Relaxed structures: Pt3B

One point defect at a time was put into Pt3B: Pt vacancy (site 2 of 3); H interstitial. The perfect cell has 32 atoms. Its lattice was held, and the atoms relaxed.

A neutral Pt vacancy (site 2 of 3) in Pt3B (P2221), 32-atom cell, relaxed in r2SCAN:
31
Lattice="0 0 -7.9327 0 -7.2561 -3.9663 -7.6601 0 -3.9663" pbc="T T T"
B -7.65 -5.695 -14.886
Pt -6.667 -7.209 -13.877
Pt -4.84 -7.246 -11.9
Pt -5.834 -4.697 -10.967
B -3.83 -5.671 -10.907
Pt -3.83 -2.534 -10.907
Pt -1.826 -4.697 -10.848
Pt -2.821 -7.246 -9.915
Pt -3.843 -4.731 -8.943
Pt -5.76 -2.554 -8.925
Pt -1.923 -2.585 -8.927
B -3.84 -1.569 -8.935
Pt -4.83 -7.239 -7.932
Pt -0.993 -7.209 -7.938
Pt -0.995 -0.031 -7.925
Pt -1.868 -4.678 -6.995
Pt -0.005 -2.551 -6.95
B -3.83 -5.657 -6.941
B -0.01 -5.695 -6.929
Pt -5.792 -4.678 -6.887
Pt -7.656 -2.551 -6.932
Pt -3.83 -2.522 -6.941
Pt -2.83 -7.239 -5.951
Pt -6.665 -0.031 -5.957
Pt 0 -4.754 -4.958
Pt -5.737 -2.585 -4.955
Pt -1.901 -2.554 -4.958
B 0 -1.544 -4.958
Pt -3.817 -4.731 -4.939
B -3.82 -1.569 -4.947
B 0 -1.625 -0.992

A neutral Pt vacancy (site 2 of 3) in Pt3B (P2221), 32-atom cell, relaxed in PBEsol:
31
Lattice="0 0 -7.9041 0 -7.1894 -3.952 -7.6326 0 -3.952" pbc="T T T"
B -7.627 -5.631 -14.815
Pt -6.635 -7.147 -13.828
Pt -4.827 -7.183 -11.858
B -3.816 -5.616 -10.868
Pt -5.8 -4.642 -10.924
Pt -3.816 -2.518 -10.868
Pt -1.832 -4.642 -10.812
Pt -2.805 -7.183 -9.879
Pt -3.833 -4.689 -8.905
Pt -1.912 -2.568 -8.894
Pt -5.737 -2.543 -8.892
B -3.824 -1.561 -8.902
Pt -4.821 -7.176 -7.903
Pt -0.998 -7.147 -7.908
Pt -0.998 -0.022 -7.894
Pt -1.862 -4.627 -6.972
B -3.816 -5.605 -6.916
B -0.006 -5.631 -6.921
Pt -5.77 -4.627 -6.86
Pt -7.628 -2.527 -6.91
Pt -3.816 -2.505 -6.916
Pt -0.005 -2.527 -6.922
Pt -2.811 -7.176 -5.929
Pt -6.635 -0.022 -5.938
Pt -3.799 -4.689 -4.927
Pt 0 -4.709 -4.94
Pt -5.72 -2.568 -4.938
Pt -1.895 -2.543 -4.94
B -3.809 -1.561 -4.93
B 0 -1.535 -4.94
B 0 -1.604 -0.988

A neutral H interstitial in Pt3B (P2221), 32-atom cell, relaxed in r2SCAN:
33
Lattice="0 0 -7.9327 0 -7.2561 -3.9663 -7.6601 0 -3.9663" pbc="T T T"
B -7.653 -5.658 -14.878
Pt -6.664 -7.24 -13.885
Pt -7.646 -4.706 -12.888
Pt -4.848 -7.224 -11.913
Pt -0.995 -7.222 -11.908
B -7.639 -5.631 -10.875
B -3.851 -5.631 -10.94
Pt -5.745 -4.656 -10.907
Pt -1.919 -4.672 -10.913
Pt -3.825 -2.496 -10.901
Pt -6.642 -7.224 -9.902
H -1.915 -6.37 -8.924
Pt -7.659 -4.695 -8.917
Pt -3.845 -4.706 -8.926
Pt -5.742 -2.534 -8.923
Pt -1.915 -2.524 -8.924
B -7.65 -1.578 -8.936
B -3.831 -1.544 -8.921
Pt -4.826 -7.24 -7.93
B -3.837 -5.658 -6.936
Pt -5.745 -4.683 -6.941
Pt -1.911 -4.672 -6.936
Pt -7.658 -2.513 -6.933
Pt -3.832 -2.513 -6.949
Pt -0.005 -2.496 -6.948
Pt -2.881 -0.007 -6.015
Pt -2.835 -7.222 -5.94
Pt -3.831 -4.695 -4.965
Pt -5.748 -2.534 -4.959
Pt -1.915 -2.535 -4.958
B -3.84 -1.578 -4.946
Pt -0.949 -0.007 -3.9
B 0.001 -1.544 -0.995

A neutral H interstitial in Pt3B (P2221), 32-atom cell, relaxed in PBEsol:
33
Lattice="0 0 -7.9041 0 -7.1894 -3.952 -7.6326 0 -3.952" pbc="T T T"
B -7.624 -5.607 -14.827
Pt -6.631 -7.175 -13.834
Pt -7.618 -4.664 -12.841
Pt -4.833 -7.163 -11.865
Pt -0.997 -7.16 -11.865
B -3.834 -5.583 -10.896
Pt -5.724 -4.61 -10.868
Pt -1.91 -4.624 -10.874
Pt -3.812 -2.479 -10.862
B -7.614 -5.583 -10.84
Pt -6.616 -7.163 -9.871
H -1.908 -6.206 -8.892
Pt -7.631 -4.654 -8.887
Pt -3.831 -4.664 -8.895
Pt -5.722 -2.522 -8.891
Pt -1.908 -2.515 -8.892
B -7.625 -1.566 -8.903
B -3.816 -1.537 -8.888
Pt -4.818 -7.175 -7.902
B -3.825 -5.607 -6.909
Pt -5.724 -4.631 -6.916
Pt -1.906 -4.624 -6.911
Pt -7.631 -2.494 -6.911
Pt -3.818 -2.494 -6.922
Pt -0.005 -2.479 -6.922
Pt -2.854 -0.007 -5.982
Pt -2.819 -7.16 -5.919
Pt -3.817 -4.654 -4.945
Pt -5.727 -2.522 -4.941
Pt -1.908 -2.524 -4.94
B -3.824 -1.566 -4.929
Pt -0.962 -0.007 -3.898
B 0 -1.537 -0.992
